Relaxed structures: amorphous SiO2/HfO2 with an oxide layer of 75% Bi and 25% B

Each slab has the added oxide between SiO2 below and HfO2 above. Learned potentials melted, quenched and relaxed it. DFT then relaxed only its middle, for up to 12 steps.

A slab (B2Bi6Hf24O108Si24), relaxed in r2SCAN:
164
Lattice="10.5 0 0 0 10.5 0 0 0 29" pbc="T T F"
O 6.974 1.133 5.055
O 4.211 0.313 5.236
O 9.504 0.503 5.245
O 8.792 3.213 5.245
O 1.548 0.157 5.28
Si 8.408 1.641 5.644
O 10.424 8.464 5.773
Si 5.689 0.572 5.906
O 9.564 5.928 5.893
Si 0.152 10.073 5.939
Si 2.854 0.858 5.952
O 3.076 2.492 6.027
Si 8.686 4.574 6.19
O 7.142 5.053 6.172
O 6.045 9.573 6.4
Si 9.586 7.378 6.67
O 4.683 4.481 6.789
O 8.088 7.968 6.77
O 5.433 1.809 6.943
Si 4.251 2.934 7.088
Si 5.97 5.375 7.236
O 8.391 1.663 7.279
O 5.741 6.997 7.315
Si 6.633 8.383 7.313
O 2.651 0.529 7.562
O 0.504 2.255 7.617
O 0.215 10.229 7.574
O 9.149 4.119 7.684
Si 9.465 2.589 8.081
Si 1.196 0.878 8.196
O 10.138 7.206 8.204
O 3.826 2.789 8.628
O 6.43 4.784 8.672
O 6.766 9.087 8.755
O 6.193 1.249 9.569
Si 0.158 6.794 9.649
O 9.79 2.683 9.682
O 0.205 5.196 9.729
O 1.343 0.8 9.794
O 1.664 7.377 9.834
Si 6.63 10.297 9.85
Si 3.56 2.971 10.175
Si 6.231 4.561 10.283
O 1.997 3.483 10.422
Si 0.374 3.743 10.375
O 8.144 10.191 10.541
O 4.78 3.899 10.717
O 2.919 9.477 10.825
O 9.764 7.387 10.892
Si 2.381 0.473 10.991
O 3.584 1.579 11.049
O 7.502 3.851 11.029
O 6.105 6.035 11.018
O 5.664 9.576 11.035
Si 2.39 7.99 11.13
O 3.664 7.076 11.485
O 10.189 3.743 11.846
Si 8.475 0.065 12.046
Si 8.63 3.27 12.072
Si 5.074 6.642 12.09
O 8.581 1.663 12.249
Si 10.177 8.073 12.313
O 1.611 0.584 12.384
O 1.318 8.035 12.36
O 9.744 9.639 12.465
Si 5.844 9.428 12.6
O 5.79 7.831 12.956
O 7.259 10.088 13.075
O 4.814 5.52 13.263
O 4.671 10.12 13.53
B 1.419 1.25 13.552
O 8.354 3.854 13.568
O 9.512 7.32 13.597
Bi 4.686 1.672 13.828
O 0.177 1.323 14.046
O 2.562 1.735 14.215
Bi 7.24 5.484 14.398
O 2.814 6.807 14.576
Si 3.932 5.662 14.655
O 3.281 4.194 14.774
Bi 9.651 2.504 15.44
O 6.675 3.665 15.532
Bi 9.283 8.367 15.468
Bi 2.807 8.629 15.579
O 4.972 6.035 15.851
O 0.83 8.281 15.919
O 8.406 0.979 16.045
O 4.408 1.576 16.024
O 8.326 6.404 15.998
Hf 2.85 2.86 16.16
O 1.122 1.992 16.438
B 6.526 3.613 16.842
O 3.132 4.622 17.509
O 6.486 4.767 17.649
O 3.214 7.584 17.567
O 6.453 2.471 17.657
O 9.719 4.901 17.816
Bi 1.012 6.16 17.77
O 9.639 7.576 17.833
O 2.845 10.212 17.766
O 6.34 10.29 17.85
Hf 4.684 6.14 17.935
O 6.373 7.364 17.948
O 9.953 10.232 17.892
O 9.76 2.231 18.046
Hf 4.619 0.827 18.143
Hf 8.178 0.84 18.051
O 2.959 2.166 18.129
Hf 8.129 6.188 18.151
Hf 1.075 0.937 18.27
Hf 2.89 8.755 19.349
Hf 9.861 3.616 19.434
Hf 2.942 3.658 19.449
O 1.2 4.667 19.444
Hf 6.367 8.795 19.391
Hf 9.894 8.828 19.414
Hf 6.426 3.536 19.512
O 4.7 4.725 19.53
O 4.588 9.9 19.616
O 8.123 9.875 19.569
O 8.075 4.715 19.684
O 1.163 7.384 19.664
O 1.183 9.911 19.697
O 4.795 2.103 19.813
O 7.989 2.111 19.838
O 4.538 7.356 19.792
O 1.093 2.173 19.886
O 8.133 7.378 19.873
O 2.869 3.263 21.517
O 6.38 3.261 21.52
O 9.876 3.263 21.52
O 2.872 8.511 21.512
O 6.38 8.511 21.514
O 9.875 8.511 21.513
O 2.871 0.734 21.712
O 6.377 0.733 21.709
O 9.873 0.735 21.714
O 2.875 5.983 21.712
O 6.373 5.981 21.708
O 9.872 5.982 21.713
Hf 1.122 1.85 22.003
Hf 4.623 1.847 21.996
Hf 8.125 1.851 22.001
Hf 1.122 7.097 21.994
Hf 4.625 7.098 21.997
Hf 8.124 7.099 21.995
Hf 2.872 4.511 23.104
Hf 6.373 4.514 23.103
Hf 9.873 4.512 23.106
Hf 2.872 9.758 23.099
Hf 6.375 9.762 23.099
Hf 9.873 9.759 23.1
O 1.122 0.405 23.529
O 4.624 0.407 23.521
O 8.123 0.409 23.528
O 1.125 3.215 23.48
O 4.62 3.216 23.468
O 8.128 3.217 23.478
O 1.122 5.659 23.527
O 4.625 5.659 23.53
O 8.119 5.66 23.526
O 1.126 8.462 23.469
O 4.624 8.466 23.467
O 8.126 8.465 23.47

A slab (B2Bi6Hf24O108Si24), relaxed in r2SCAN:
164
Lattice="10.5 0 0 0 10.5 0 0 0 29" pbc="T T F"
O 3.003 5.303 5.02
O 2.218 7.992 5.053
O 0.328 6.162 5.253
O 0.389 10.054 5.29
O 3.007 0.001 5.583
O 3.948 2.685 5.574
Si 1.937 6.441 5.558
O 8.006 0.011 5.711
O 5.602 4.932 5.8
O 9.13 8.247 5.779
Si 1.809 9.397 5.816
Si 4.059 4.326 5.866
O 8.254 5.712 6.018
Si 9.542 6.713 6.131
Si 9.46 9.825 6.074
Si 3.913 1.186 6.293
O 5.473 0.71 6.449
Si 6.841 5.403 6.798
Si 6.946 0.243 6.954
O 2.064 6.485 7.183
O 3.537 4.511 7.347
O 1.465 8.93 7.378
O 6.519 6.773 7.621
O 9.767 10.467 7.564
O 3.166 1.264 7.738
O 10.076 6.903 7.658
O 6.835 9.361 7.824
O 7.665 1.368 7.906
O 7.048 4.171 7.853
Si 1.074 7.456 8.019
Si 9.141 1.09 8.58
Si 6.793 7.977 8.68
O 10.055 2.446 8.816
Si 3.414 4.225 8.903
Si 3.105 0.604 9.226
O 4.796 3.433 9.182
O 2.006 3.464 9.209
O 3.798 9.637 9.19
Si 6.359 3.835 9.298
O 1.402 7.379 9.575
O 8.117 7.72 9.604
O 1.555 0.365 9.749
O 3.397 5.603 9.746
Si 0.528 3.242 9.84
O 5.659 8.048 9.825
O 8.938 0.303 9.953
O 7.164 2.682 10.115
O 6.355 5.15 10.253
O 3.818 1.416 10.424
O 10.393 4.629 10.376
Si 2.506 6.676 10.539
Si 4.466 8.891 10.469
O 0.708 2.331 11.194
Si 8.353 7.606 11.217
O 3.433 7.838 11.154
Si 1.222 0.772 11.286
Si 8.922 0.049 11.527
O 9.796 6.941 11.508
Si 7.014 2.436 11.728
Si 0.11 5.565 11.722
O 4.854 9.912 11.661
O 1.703 5.978 11.753
Si 6.5 5.3 11.864
O 8.281 9.108 11.861
Si 4.209 0.913 12.027
O 7.303 6.692 12.027
O 10.486 10.487 11.991
O 5.526 1.979 12.086
O 8.081 1.275 12.193
O 2.48 0.641 12.283
O 7.328 3.925 12.367
O 5.214 5.302 12.826
O 10.338 4.791 13.097
Bi 1.185 3.216 13.686
O 4.301 0.87 13.775
Bi 2.478 8.696 14.039
O 10.28 2.125 14.703
Bi 5.829 4.486 14.741
O 4.377 8.314 14.729
Bi 6.297 0.223 14.804
O 7.03 2.194 14.813
O 2.437 0.015 15.121
B 3.57 0.943 15.07
O 3.049 2.332 15.248
O 6.875 6.311 15.179
O 1.754 4.212 15.557
O 1.295 7.952 15.663
Hf 8.743 2.241 15.879
O 4.373 5.604 16.036
Hf 5.435 7.311 16.033
O 4.584 0.596 16.076
B 2.676 3.326 16.119
O 8.036 0.227 16.242
O 8.572 4.086 16.535
Bi 0.876 6.094 16.679
Bi 1.066 10.251 16.998
O 3.114 3.527 17.388
O 5.631 8.841 17.443
O 9.463 1.668 17.767
O 6.039 3.876 17.821
O 9.345 6.515 17.82
O 2.571 1.077 17.915
O 2.626 6.292 17.948
O 6.046 6.395 17.909
Hf 7.764 5.156 18.018
O 2.534 9.084 17.965
O 6.189 0.976 18.159
Hf 4.334 5.052 18.16
Hf 4.333 10.453 18.168
Hf 8.118 0.089 18.265
O 9.9 9.409 18.375
O 0.886 3.767 19.088
Hf 2.499 2.529 19.343
Hf 6.091 2.553 19.409
O 8.044 3.789 19.417
Hf 2.697 7.712 19.414
Hf 9.428 7.752 19.402
Hf 6.02 7.854 19.393
O 7.657 8.998 19.424
Hf 9.808 2.671 19.504
O 4.247 3.72 19.656
O 4.385 9.028 19.686
O 4.33 1.241 19.841
O 4.341 6.457 19.835
O 0.811 7.067 19.835
O 7.946 1.297 19.93
O 7.758 6.492 19.871
O 0.829 1.336 19.969
O 2.581 7.711 21.541
O 6.085 7.714 21.541
O 9.588 7.711 21.539
O 2.581 2.463 21.558
O 6.078 2.464 21.554
O 9.579 2.465 21.555
O 2.584 5.181 21.741
O 6.083 5.184 21.733
O 9.583 5.184 21.739
O 2.582 10.436 21.745
O 6.081 10.438 21.749
O 9.584 10.437 21.743
Hf 0.833 1.052 22.037
Hf 4.332 1.053 22.041
Hf 7.833 1.053 22.038
Hf 0.834 6.298 22.021
Hf 4.333 6.3 22.02
Hf 7.833 6.302 22.019
Hf 2.583 3.716 23.14
Hf 6.082 3.72 23.135
Hf 9.581 3.717 23.137
Hf 2.582 8.96 23.129
Hf 6.083 8.962 23.131
Hf 9.584 8.96 23.127
O 0.828 2.418 23.512
O 4.334 2.421 23.515
O 7.83 2.423 23.511
O 0.832 7.662 23.497
O 4.336 7.668 23.492
O 7.835 7.669 23.492
O 0.833 4.861 23.555
O 4.334 4.865 23.555
O 7.83 4.867 23.553
O 0.833 10.105 23.559
O 4.329 10.108 23.564
O 7.836 10.109 23.559

A slab (B2Bi6Hf24O108Si24), relaxed in r2SCAN:
164
Lattice="10.5 0 0 0 10.5 0 0 0 29" pbc="T T F"
O 2.867 2.865 5.144
O 5.545 3.432 5.11
O 0.218 3.483 5.105
O 0.972 0.906 5.242
O 7.656 1.917 5.179
O 0.403 8.743 5.299
O 8.999 10.304 5.299
O 10.279 6.094 5.416
O 8.203 4.44 5.515
Si 1.363 2.436 5.632
Si 7.058 3.302 5.727
O 2.228 7.192 5.828
Si 0.024 10.211 5.82
Si 9.795 4.607 5.866
Si 7.805 0.562 6.044
Si 4.264 2.882 5.99
Si 0.621 7.326 6.039
O 6.435 10.212 6.04
O 4.045 9.175 6.289
O 4.459 1.349 6.518
Si 3.308 7.849 6.837
Si 5.028 10.358 6.822
O 4.31 6.599 7.127
O 4.238 3.925 7.247
O 1.403 2.57 7.254
O 6.815 3.069 7.298
O 10.083 4.404 7.477
O 0.079 10.281 7.458
O 8.265 0.832 7.589
O 0.199 7.421 7.624
O 2.075 5.135 7.659
Si 3.682 5.298 7.881
Si 1.043 3.939 8.054
O 2.537 8.238 8.226
O 5.268 10.115 8.401
Si 9.358 0.05 8.51
O 8.502 9.154 8.813
Si 7.008 3.17 8.915
Si 1.143 7.743 8.917
O 4.237 5.595 9.383
O 6.183 1.889 9.481
O 8.53 3.053 9.515
O 6.555 4.607 9.506
O 1.235 3.553 9.58
O 6.593 7.279 9.687
Si 5.629 0.389 9.753
O 1.42 6.421 9.841
O 9.668 0.795 9.896
Si 5.728 5.901 10.039
Si 7.556 8.587 10.027
O 0.479 8.764 10.009
O 6.642 9.867 10.498
O 4.257 0.596 10.594
Si 9.078 2.088 10.695
Si 1.3 3.328 11.152
O 8.625 8.221 11.199
O 10.373 2.652 11.529
Si 1.577 6.303 11.454
Si 10.209 8.51 11.478
O 2.567 2.406 11.626
O 5.442 5.907 11.63
O 7.886 1.806 11.731
Si 3.908 1.467 11.899
O 1.466 4.736 11.918
O 2.984 6.858 11.96
O 0.348 7.129 12.094
O 5.219 2.355 12.297
O 10.45 9.677 12.537
Si 4.442 6.676 12.688
Si 6.701 1.843 12.845
O 5.019 8.124 13.023
O 3.444 0.481 13.114
O 6.471 0.356 13.393
Bi 1.11 0.716 13.535
O 7.147 2.927 13.968
O 4.248 5.743 14.014
O 9.498 2.371 14.413
Bi 5.001 9.793 14.387
B 8.313 3 14.699
Bi 2.976 4.218 14.812
O 1.611 9.97 15.173
O 1.504 2.063 15.439
O 4.617 3.54 15.786
O 4.08 0.819 15.874
O 8.317 3.696 15.891
O 0.808 4.523 16.215
Bi 10.439 8.987 16.203
Bi 6.392 5.458 16.345
Hf 10.165 2.675 16.367
O 9.641 0.508 16.494
O 6.825 0.674 16.454
O 1.639 6.748 16.671
Hf 2.294 0.771 16.816
Hf 5.369 1.984 16.964
B 0.821 5.659 16.979
O 7.952 6.768 16.987
O 4.733 6.426 17.594
O 1.454 9.471 17.703
O 0.932 2.045 17.885
O 6.093 3.908 17.905
Hf 8.074 0.334 17.95
O 3.631 1.892 18.03
O 0.036 5.708 18.123
Hf 2.905 7.555 18.115
O 4.063 9.224 18.095
O 9.438 9.083 18.225
O 8.857 2.3 18.298
Hf 8.149 7.398 18.832
O 6.407 1.327 18.85
O 7.009 9.118 18.905
O 2.799 5.697 19.072
Hf 4.893 5.643 19.497
O 6.871 6.037 19.479
Hf 10.494 2.225 19.711
Bi 7.173 3.19 19.663
O 1.592 7.721 19.684
Hf 0.429 9.382 19.72
Hf 5.184 9.398 19.68
Hf 3.058 2.161 19.883
Hf 0.933 5.595 19.9
O 1.546 0.688 19.957
O 1.607 3.594 20.003
O 9.458 0.443 20.181
O 4.396 3.787 20.248
O 4.418 7.553 20.177
O 9.579 3.986 20.29
O 9.612 7.435 20.265
O 4.234 0.516 20.357
O 0.343 2.214 21.921
O 5.592 2.213 21.919
O 0.344 5.715 21.922
O 5.594 5.715 21.921
O 0.344 9.213 21.921
O 5.594 9.213 21.922
O 3.065 2.212 22.115
O 8.316 2.211 22.115
O 3.065 5.71 22.116
O 8.316 5.71 22.116
O 3.066 9.209 22.116
O 8.315 9.211 22.116
Hf 4.179 0.461 22.404
Hf 9.429 0.461 22.403
Hf 4.179 3.96 22.404
Hf 9.431 3.96 22.404
Hf 4.18 7.46 22.406
Hf 9.43 7.462 22.405
Hf 1.593 2.209 23.505
Hf 6.843 2.209 23.505
Hf 1.593 5.709 23.507
Hf 6.844 5.709 23.506
Hf 1.594 9.208 23.506
Hf 6.843 9.209 23.505
O 0.298 0.463 23.878
O 2.739 0.459 23.927
O 5.547 0.464 23.877
O 7.989 0.459 23.927
O 0.297 3.963 23.879
O 2.739 3.959 23.93
O 5.548 3.963 23.876
O 7.989 3.959 23.929
O 0.297 7.465 23.881
O 2.738 7.457 23.929
O 5.547 7.463 23.88
O 7.988 7.459 23.928

A slab (B2Bi6Hf24O108Si24), relaxed in r2SCAN:
164
Lattice="10.5 0 0 0 10.5 0 0 0 29" pbc="T T F"
O 1.528 5.65 5.103
O 10.086 7.745 5.202
O 4.692 8.739 5.244
O 2.357 2.89 5.304
O 7.409 8.107 5.29
O 2.846 0.21 5.351
O 0.362 1.265 5.378
O 3.949 4.829 5.728
O 2.122 8.178 5.723
Si 0.961 7.053 5.784
O 8.904 10.155 5.772
Si 1.901 1.433 5.866
Si 2.369 4.428 5.858
Si 8.849 8.543 5.923
O 8.444 2.309 6.003
O 6.804 4.389 6.016
Si 3.306 9.261 5.95
Si 5.981 8.136 6.054
Si 9.491 1.085 6.223
Si 5.364 5.053 6.497
O 5.612 6.641 6.537
Si 8.04 3.655 6.827
O 9.398 4.539 7.079
O 1.598 4.3 7.313
O 0.579 6.617 7.301
O 6.166 9.104 7.362
O 1.927 1.31 7.499
O 8.875 8.168 7.497
O 3.611 9.394 7.55
O 9.86 1.13 7.811
Si 0.256 5.11 7.817
O 5.057 4.369 7.928
O 7.438 3.297 8.304
Si 4.966 9.235 8.441
Si 0.757 1.27 8.615
Si 6.144 3.922 9.061
Si 8.827 8.351 9.097
O 5.134 0.025 9.438
O 0.014 5.125 9.391
O 0.773 2.621 9.513
O 4.841 7.948 9.465
O 0.953 0.016 9.637
O 8.438 9.857 9.593
O 10.309 8.094 9.682
O 2.372 8.262 9.742
O 7.759 7.383 9.825
O 6.847 5.052 9.936
O 5.213 2.996 10.002
Si 1.029 9.008 10.266
Si 0.183 3.863 10.364
Si 3.69 8.043 10.638
Si 7.521 6.167 10.887
O 9.313 3.437 11.086
Si 5.213 10.395 11.074
Si 8.15 10.134 11.159
Si 4.759 2.812 11.535
O 4.056 9.362 11.538
O 6.627 9.766 11.47
O 8.551 1.13 11.554
O 1.18 4.383 11.555
O 3.54 6.77 11.625
O 8.824 5.977 11.777
O 5.162 1.292 11.899
O 3.183 2.875 11.856
O 1.071 8.814 11.86
O 6.303 6.28 12.016
Si 9.427 2.294 12.228
O 9.014 9.211 12.168
O 0.566 2.044 12.442
O 5.602 3.948 12.377
Bi 0.185 6.907 12.545
Si 1.759 3.204 12.56
B 5.546 5.327 12.571
B 3.406 6.344 12.938
O 4.568 5.75 13.497
O 2.257 6.321 13.609
O 8.865 2.633 13.697
Si 9 9.435 13.79
O 1.905 3.599 14.087
O 9.347 7.887 14.237
O 7.631 10.078 14.274
O 10.254 10.302 14.419
O 10.428 5.576 14.847
Bi 6.945 2.565 14.876
O 7.214 4.626 15.068
O 6.706 7.144 15.055
Hf 8.54 6.149 15.242
Bi 10.466 1.71 15.407
Hf 1.788 5.113 15.485
O 4.889 3.563 15.724
Hf 5.308 5.717 15.791
O 3.421 6.079 15.905
O 2.638 8.824 15.882
Bi 6.5 9.138 15.921
Bi 0.607 8.818 16.237
O 8.483 1.829 16.308
O 2.16 3.532 16.792
O 0.75 0.34 16.941
O 8.573 6.477 17.084
O 5.24 7.483 17.233
O 8.222 9.343 17.155
O 4.764 10.151 17.428
Hf 4.206 3.331 17.589
O 1.222 5.757 17.576
Hf 3.551 8.594 17.613
O 5.259 5.037 17.706
O 8.741 4.019 17.94
O 5.763 2.233 18.229
O 1.492 8.719 18.277
Bi 8.446 2.127 18.519
O 3.043 1.852 18.628
Hf 1.387 3.82 18.65
O 0.25 2.154 18.806
Hf 1.381 0.415 18.96
Hf 8.557 5.738 18.98
Hf 4.941 0.657 19.107
Hf 5.362 6.408 19.143
O 3.398 7.178 19.139
Hf 8.399 8.971 19.057
Hf 1.279 6.869 19.231
O 7.114 7.405 19.221
O 9.831 7.461 19.239
O 3.112 4.436 19.431
O 10.469 4.962 19.645
O 3.24 9.985 19.572
O 6.71 10.129 19.589
O 10.109 10.095 19.596
O 6.771 4.924 19.68
O 1.484 0.834 21.232
O 4.985 0.832 21.234
O 8.487 0.835 21.233
O 1.487 6.082 21.232
O 4.986 6.083 21.229
O 8.485 6.085 21.231
O 1.49 3.556 21.428
O 4.988 3.556 21.429
O 8.488 3.557 21.427
O 1.492 8.807 21.43
O 4.988 8.806 21.429
O 8.488 8.808 21.428
Hf 3.239 4.671 21.716
Hf 6.738 4.671 21.715
Hf 10.239 4.671 21.714
Hf 3.241 9.921 21.719
Hf 6.738 9.921 21.718
Hf 10.24 9.921 21.716
Hf 1.488 2.084 22.817
Hf 4.988 2.086 22.818
Hf 8.489 2.086 22.817
Hf 1.489 7.334 22.816
Hf 4.988 7.333 22.816
Hf 8.487 7.335 22.816
O 3.236 0.793 23.188
O 6.738 0.793 23.188
O 10.238 0.789 23.189
O 3.239 3.234 23.246
O 6.739 3.233 23.243
O 10.238 3.23 23.239
O 3.24 6.042 23.186
O 6.736 6.041 23.186
O 10.237 6.039 23.186
O 3.239 8.483 23.248
O 6.738 8.482 23.244
O 10.239 8.479 23.239

A slab (B2Bi6Hf24O108Si24), relaxed in r2SCAN:
164
Lattice="10.5 0 0 0 10.5 0 0 0 29" pbc="T T F"
O 2.196 9.582 5.089
O 3.457 1.497 5.228
O 4.907 9.695 5.247
O 2.229 6.995 5.374
O 3.56 4.339 5.471
O 10.252 8.343 5.604
Si 3.481 10.419 5.659
Si 1.383 8.343 5.808
O 7.583 8.795 5.859
Si 2.72 5.62 6.138
Si 3.714 2.834 6.158
Si 6.082 9.27 6.324
O 9.355 0.16 6.444
O 10.402 2.577 6.369
O 1.267 4.969 6.458
Si 9.071 9.065 6.515
O 5.261 2.635 6.678
O 6.335 0.138 7.139
Si 0.986 3.529 7.132
Si 9.438 1.567 7.225
O 5.471 8.047 7.188
O 2.467 2.821 7.255
O 3.37 10.364 7.299
O 7.912 2.169 7.378
O 3.667 6.087 7.384
O 1.453 8.596 7.414
Si 6.341 1.71 7.494
O 9.073 8.654 8.104
Si 4.519 7.212 8.196
Si 2.511 9.425 8.317
O 0.241 3.894 8.506
O 10.253 1.353 8.619
O 9.43 6.233 8.844
O 3.45 8.221 8.907
O 5.941 1.639 9.059
Si 8.935 7.682 9.343
O 5.331 6.454 9.369
O 1.772 10.328 9.437
Si 10.344 5.045 9.517
Si 0.613 0.893 9.91
O 7.418 7.854 9.917
O 1.112 5.67 10.236
O 9.352 4.243 10.537
Si 5.55 1.722 10.616
Si 6.343 6.846 10.562
O 9.882 8.128 10.572
O 4.826 3.207 10.668
O 1.269 2.099 10.804
O 10.117 0.194 10.962
O 7.176 5.614 11.178
O 4.621 0.628 11.329
O 6.964 1.832 11.496
Si 8.562 4.95 11.721
Si 9.971 9.289 11.731
O 5.459 7.492 11.825
Si 4.41 3.774 12.103
O 4.493 5.384 12.124
Bi 1.044 6.634 12.162
Si 1.596 2.476 12.355
O 2.881 3.45 12.451
O 9.482 6.021 12.529
B 4.592 6.664 12.511
O 0.75 8.79 12.571
O 8.623 9.387 12.635
O 8.053 3.875 12.81
Si 7.016 2.616 12.903
O 5.481 3.138 13.15
Bi 3.807 9.941 13.132
O 2.033 1.11 13.19
O 0.464 3.183 13.269
O 3.825 7.166 13.55
O 7.656 1.725 14.136
O 1.508 5.913 14.336
Bi 8.547 10.235 14.532
Bi 7.725 5.957 14.643
O 5.185 10.455 14.674
O 10.469 0.431 14.756
Si 1.576 0.647 14.775
Si 3.009 6.344 14.797
O 2.506 9.871 14.898
O 3.801 4.944 15.024
O 6.857 4.141 15.058
Bi 0.733 3.874 15.277
O 9.397 5.373 15.738
O 2.033 1.879 15.798
O 5.357 2.37 15.862
Si 5.328 0.738 16.08
O 2.991 7.235 16.094
Hf 7.492 2.552 16.202
O 6.322 6.375 16.245
Hf 5.162 4.432 16.325
O 9.46 2.434 16.394
O 6.912 0.583 16.53
O 4.33 0.484 17.373
Bi 9.93 6.847 17.362
O 6.97 4.085 17.545
O 1.225 5.72 17.72
O 4.071 3.332 17.783
O 0.996 0.573 17.924
Hf 2.715 1.766 17.936
O 4.465 5.751 17.862
O 7.816 8.143 17.865
O 1.135 8.357 17.911
O 1.057 3.127 17.957
O 4.562 8.335 17.991
Hf 2.761 7.112 18.07
Hf 9.981 1.831 18.24
Hf 6.104 7.062 18.155
O 7.854 2.059 18.531
O 9.459 5.405 18.943
O 9.549 0.174 19.341
B 6.758 1.679 19.276
Hf 7.859 4.242 19.349
O 6.381 0.389 19.441
Hf 1.005 4.49 19.407
Hf 1.005 9.625 19.39
Hf 4.495 9.739 19.396
O 2.859 0.393 19.499
Hf 4.313 4.429 19.466
Hf 8.086 9.307 19.468
O 6.317 5.535 19.602
O 2.726 5.64 19.705
O 6.152 2.781 19.897
O 2.695 3.057 19.879
O 9.798 3.084 19.895
O 9.759 8.243 19.924
O 6.222 8.342 19.927
O 2.793 8.375 19.872
O 0.978 9.441 21.547
O 4.474 9.44 21.546
O 7.976 9.441 21.549
O 0.978 4.193 21.565
O 4.477 4.192 21.566
O 7.979 4.194 21.565
O 0.978 6.915 21.748
O 4.479 6.915 21.749
O 7.979 6.915 21.748
O 0.979 1.67 21.756
O 4.482 1.667 21.755
O 7.981 1.669 21.757
Hf 2.729 8.032 22.031
Hf 6.229 8.032 22.031
Hf 9.729 8.03 22.031
Hf 2.731 2.784 22.051
Hf 6.23 2.784 22.052
Hf 9.729 2.785 22.051
Hf 0.98 0.195 23.134
Hf 4.48 0.193 23.134
Hf 7.981 0.195 23.136
Hf 0.978 5.451 23.144
Hf 4.478 5.452 23.145
Hf 7.978 5.451 23.146
O 2.727 4.159 23.52
O 6.228 4.16 23.52
O 9.727 4.159 23.52
O 2.73 9.406 23.5
O 6.227 9.406 23.498
O 9.732 9.404 23.499
O 2.73 1.345 23.571
O 6.232 1.344 23.573
O 9.73 1.344 23.573
O 2.728 6.601 23.564
O 6.228 6.602 23.567
O 9.728 6.601 23.566

A slab (B2Bi6Hf24O108Si24), relaxed in r2SCAN:
164
Lattice="10.5 0 0 0 10.5 0 0 0 30" pbc="T T F"
O 2.8 1.732 5.439
O 3.78 4.45 5.532
O 2.109 9.531 5.672
O 5.702 6.305 5.787
O 2.849 6.98 5.864
Si 3.501 2.99 6.221
Si 4.111 5.93 6.183
O 8.087 7.658 6.258
Si 2.239 0.499 6.37
Si 1.842 8.138 6.513
O 0.204 7.961 6.57
O 4.866 2.257 6.711
O 8.111 5.045 6.66
Si 7.133 6.383 6.659
O 0.777 1.049 6.796
O 9.102 10.183 6.775
Si 9.228 8.556 7.027
O 8.94 2.442 7.084
Si 9.775 1.052 7.384
O 2.535 3.349 7.486
O 3.264 0.193 7.651
Si 8.142 3.76 7.685
O 4.159 5.885 7.807
O 6.579 3.515 7.963
O 2.259 8.384 8.082
Si 5.511 2.351 8.186
O 6.653 6.576 8.202
O 4.837 8.443 8.216
Si 3.508 9.333 8.545
Si 5.133 6.892 8.65
O 8.918 8.432 8.617
O 6.283 1.079 8.831
O 9.939 0.973 9.004
Si 2.794 3.078 9.055
O 8.663 4.085 9.196
O 4.367 2.756 9.255
O 1.659 2.035 9.594
O 2.564 4.323 10.097
Si 9.104 7.743 10.075
O 3.412 9.611 10.121
Si 0.148 1.96 10.203
O 9.785 6.242 10.233
O 5.319 6.516 10.242
Si 6.727 0.97 10.412
Si 9.136 4.737 10.526
O 8.029 0.058 10.691
O 7.639 7.657 10.776
O 10.147 3.45 10.867
O 6.929 2.435 11.019
O 9.955 8.812 10.975
O 5.523 0.211 11.211
Si 6.668 6.421 11.201
O 7.722 5.14 11.306
O 10.458 0.933 11.451
Si 4.04 10.155 11.506
Si 9.357 10.246 11.557
Si 2.785 4.272 11.726
O 4.39 4.15 12.048
O 3.149 0.839 12.102
O 1.92 3.011 12.372
O 2.177 5.62 12.399
O 4.188 8.975 12.618
O 6.135 6.693 12.694
Bi 5.748 2.718 12.817
O 9.077 9.96 13.131
Si 2.467 1.758 13.268
Bi 9.633 7.948 13.67
B 4.553 9.271 13.932
O 6.775 4.184 13.99
O 3.693 2.514 14.081
Bi 2.89 6.375 14.2
Si 6.362 7.103 14.231
O 1.624 0.965 14.378
O 5.378 8.356 14.57
O 4.157 10.343 14.599
O 7.849 7.52 14.655
O 0.942 6.93 14.899
B 5.976 4.592 15.002
O 5.81 5.948 15.243
O 2.732 4.657 15.336
Si 3.64 3.337 15.523
O 10.181 8.994 15.536
Bi 9.978 0.726 15.721
O 5.208 3.735 15.74
O 2.325 8.809 16.077
Hf 2.971 0.257 16.248
Si 0.934 8.026 16.169
O 3.115 2.256 16.526
Bi 6.543 9.583 16.924
O 8.175 0.54 17.014
O 1.041 0.629 17.066
O 4.824 0.264 17.184
O 0.536 7.297 17.524
O 6.164 7.575 18.677
O 9.935 2.233 18.811
Bi 8.096 6.118 18.79
O 2.864 10.175 18.805
O 6.445 2.111 18.92
O 3.006 4.931 18.887
O 6.249 4.91 18.869
O 10.16 5.047 18.886
O 3.071 7.444 18.867
O 2.935 2.117 19.037
O 6.604 10.119 18.952
O 9.922 10.181 18.994
Hf 1.37 6.185 19.08
Hf 1.153 1.024 19.188
Hf 4.665 1.057 19.215
Hf 8.258 1.062 19.2
Hf 4.671 6.26 19.323
O 8.307 7.77 20.24
Hf 2.932 8.869 20.34
Hf 6.445 3.573 20.41
Hf 9.973 3.667 20.377
O 1.043 7.741 20.354
Hf 6.452 8.776 20.443
Hf 2.933 3.592 20.452
Hf 9.936 8.961 20.508
O 1.138 2.506 20.67
O 4.713 2.503 20.714
O 8.236 2.525 20.656
O 8.169 5.048 20.742
O 4.713 7.709 20.779
O 4.702 10.238 20.782
O 4.682 5.02 20.925
O 1.275 5.051 20.881
O 1.236 10.261 20.877
O 8.178 10.277 20.915
O 2.954 3.889 22.542
O 6.454 3.888 22.544
O 9.954 3.89 22.545
O 2.954 9.137 22.543
O 6.454 9.138 22.543
O 9.953 9.139 22.542
O 2.954 1.165 22.738
O 6.455 1.166 22.74
O 9.954 1.166 22.739
O 2.954 6.416 22.74
O 6.455 6.415 22.74
O 9.955 6.417 22.736
Hf 1.203 0.053 23.024
Hf 4.704 0.052 23.027
Hf 8.203 0.054 23.027
Hf 1.204 5.303 23.027
Hf 4.704 5.303 23.027
Hf 8.205 5.303 23.027
Hf 2.954 2.639 24.126
Hf 6.454 2.64 24.128
Hf 9.954 2.639 24.128
Hf 2.955 7.889 24.127
Hf 6.456 7.888 24.127
Hf 9.955 7.888 24.125
O 1.207 3.933 24.5
O 4.7 3.933 24.5
O 8.201 3.935 24.502
O 1.202 9.183 24.498
O 4.704 9.183 24.5
O 8.203 9.183 24.5
O 1.203 1.492 24.55
O 4.704 1.493 24.551
O 8.205 1.494 24.552
O 1.203 6.743 24.552
O 4.705 6.743 24.552
O 8.207 6.742 24.552
